Relaxed structures: SrMgAu5

Films of SrMgAu5 with (100) faces were cut to different thicknesses. Each has the bulk's composition, and bare surfaces. The in-plane lattice was held at the bulk's, and all atoms relaxed.

The (100) surface of SrMgAu5 (I-4m2), 3.6 Å film, relaxed in r2SCAN:
7
Lattice="5.4131 0 0 0 7.2245 0 0 0 15.8025" pbc="T T F"
Au 5.396 2.215 6.519
Au 5.396 5.01 6.519
Au 1.41 0 7.901
Mg 4.099 0 7.901
Sr 2.68 3.612 7.901
Au 5.396 2.215 9.284
Au 5.396 5.01 9.284

The (100) surface of SrMgAu5 (I-4m2), 3.6 Å film, relaxed in PBEsol:
7
Lattice="5.3739 0 0 0 7.1476 0 0 0 15.8025" pbc="T T F"
Au 0.017 2.198 6.535
Au 0.017 4.95 6.535
Au 1.317 0 7.901
Mg 3.997 0 7.901
Sr 2.68 3.574 7.901
Au 0.017 2.198 9.268
Au 0.017 4.95 9.268

The (100) surface of SrMgAu5 (I-4m2), 7.1 Å film, relaxed in r2SCAN:
14
Lattice="5.4131 0 0 0 7.2245 0 0 0 19.3765" pbc="T T F"
Au 0.009 2.217 6.703
Au 0.009 5.008 6.703
Sr 2.697 3.612 7.539
Au 1.353 0 7.851
Mg 4.077 0 7.903
Au 5.401 2.08 9.546
Au 5.401 5.144 9.546
Au 2.694 1.532 9.83
Au 2.694 5.693 9.83
Mg 1.37 3.612 11.473
Au 4.06 3.612 11.525
Sr 5.403 0 11.837
Au 2.716 1.396 12.674
Au 2.716 5.829 12.674

The (100) surface of SrMgAu5 (I-4m2), 7.1 Å film, relaxed in PBEsol:
14
Lattice="5.3739 0 0 0 7.1476 0 0 0 19.3765" pbc="T T F"
Au 0.051 2.201 6.712
Au 0.051 4.946 6.712
Sr 2.712 3.574 7.613
Au 1.287 0 7.929
Mg 3.998 0 7.863
Au 5.354 2.095 9.508
Au 5.354 5.053 9.508
Au 2.668 1.479 9.868
Au 2.668 5.669 9.868
Au 3.974 3.574 11.447
Mg 1.311 3.574 11.513
Sr 0.025 0 11.763
Au 2.738 1.372 12.665
Au 2.738 5.775 12.665

The (100) surface of SrMgAu5 (I-4m2), 10.7 Å film, relaxed in r2SCAN:
21
Lattice="5.4131 0 0 0 7.2245 0 0 0 22.9504" pbc="T T F"
Au 0.047 2.206 6.589
Au 0.047 5.019 6.589
Sr 2.718 3.612 7.685
Au 1.343 0 7.925
Mg 4.071 0 7.898
Au 5.395 2.193 9.371
Au 5.395 5.031 9.371
Au 2.691 1.442 10.034
Au 2.691 5.782 10.034
Sr 5.388 0 11.475
Mg 1.341 3.612 11.475
Au 4.019 3.612 11.475
Au 2.691 1.442 12.917
Au 2.691 5.782 12.917
Au 5.395 2.193 13.58
Au 5.395 5.031 13.58
Au 1.343 0 15.026
Mg 4.071 0 15.053
Sr 2.718 3.612 15.265
Au 0.047 2.206 16.362
Au 0.047 5.019 16.362

The (100) surface of SrMgAu5 (I-4m2), 10.7 Å film, relaxed in PBEsol:
21
Lattice="5.3739 0 0 0 7.1476 0 0 0 22.9504" pbc="T T F"
Au 0.097 2.192 6.633
Au 0.097 4.956 6.633
Sr 2.727 3.574 7.731
Mg 4.005 0 7.903
Au 1.293 0 7.984
Au 5.343 2.17 9.386
Au 5.343 4.977 9.386
Au 2.664 1.423 10.049
Au 2.664 5.724 10.049
Sr 5.34 0 11.475
Mg 1.325 3.574 11.475
Au 3.984 3.574 11.475
Au 2.664 1.423 12.901
Au 2.664 5.724 12.901
Au 5.343 2.17 13.565
Au 5.343 4.977 13.565
Au 1.293 0 14.966
Mg 4.005 0 15.048
Sr 2.727 3.574 15.219
Au 0.097 2.192 16.317
Au 0.097 4.956 16.317

The (100) surface of SrMgAu5 (I-4m2), 14.3 Å film, relaxed in r2SCAN:
28
Lattice="5.4131 0 0 0 7.2245 0 0 0 26.5244" pbc="T T F"
Au 0.042 2.21 6.59
Au 0.042 5.015 6.59
Sr 2.719 3.612 7.636
Au 1.328 0 7.921
Mg 4.066 0 7.885
Au 5.402 2.198 9.383
Au 5.402 5.026 9.383
Au 2.708 1.458 9.966
Au 2.708 5.767 9.966
Sr 5.395 0 11.518
Mg 1.358 3.612 11.451
Au 4.057 3.612 11.539
Au 2.686 1.4 12.809
Au 2.686 5.824 12.809
Au 5.392 2.212 13.715
Au 5.392 5.013 13.715
Au 1.35 0 14.985
Sr 2.688 3.612 15.006
Mg 4.064 0 15.074
Au 0.002 2.155 16.558
Au 0.002 5.07 16.558
Au 2.696 1.414 17.142
Au 2.696 5.81 17.142
Mg 1.359 3.612 18.639
Au 4.034 3.612 18.603
Sr 0.012 0 18.889
Au 2.748 1.403 19.935
Au 2.748 5.822 19.935

The (100) surface of SrMgAu5 (I-4m2), 14.3 Å film, relaxed in PBEsol:
28
Lattice="5.3739 0 0 0 7.1476 0 0 0 26.5244" pbc="T T F"
Au 0.091 2.193 6.65
Au 0.091 4.954 6.65
Sr 2.733 3.574 7.703
Mg 4.011 0 7.907
Au 1.292 0 7.999
Au 5.356 2.175 9.41
Au 5.356 4.973 9.41
Au 2.683 1.438 10.012
Au 2.683 5.71 10.012
Sr 5.347 0 11.527
Mg 1.337 3.574 11.475
Au 4.016 3.574 11.543
Au 2.655 1.387 12.824
Au 2.655 5.761 12.824
Au 5.341 2.187 13.701
Au 5.341 4.961 13.701
Au 1.329 0 14.981
Mg 4.024 0 15.049
Sr 2.66 3.574 14.997
Au 5.37 2.136 16.513
Au 5.37 5.012 16.513
Au 2.669 1.399 17.114
Au 2.669 5.749 17.114
Au 3.979 3.574 18.525
Mg 1.324 3.574 18.617
Sr 0.046 0 18.822
Au 2.778 1.381 19.874
Au 2.778 5.767 19.874
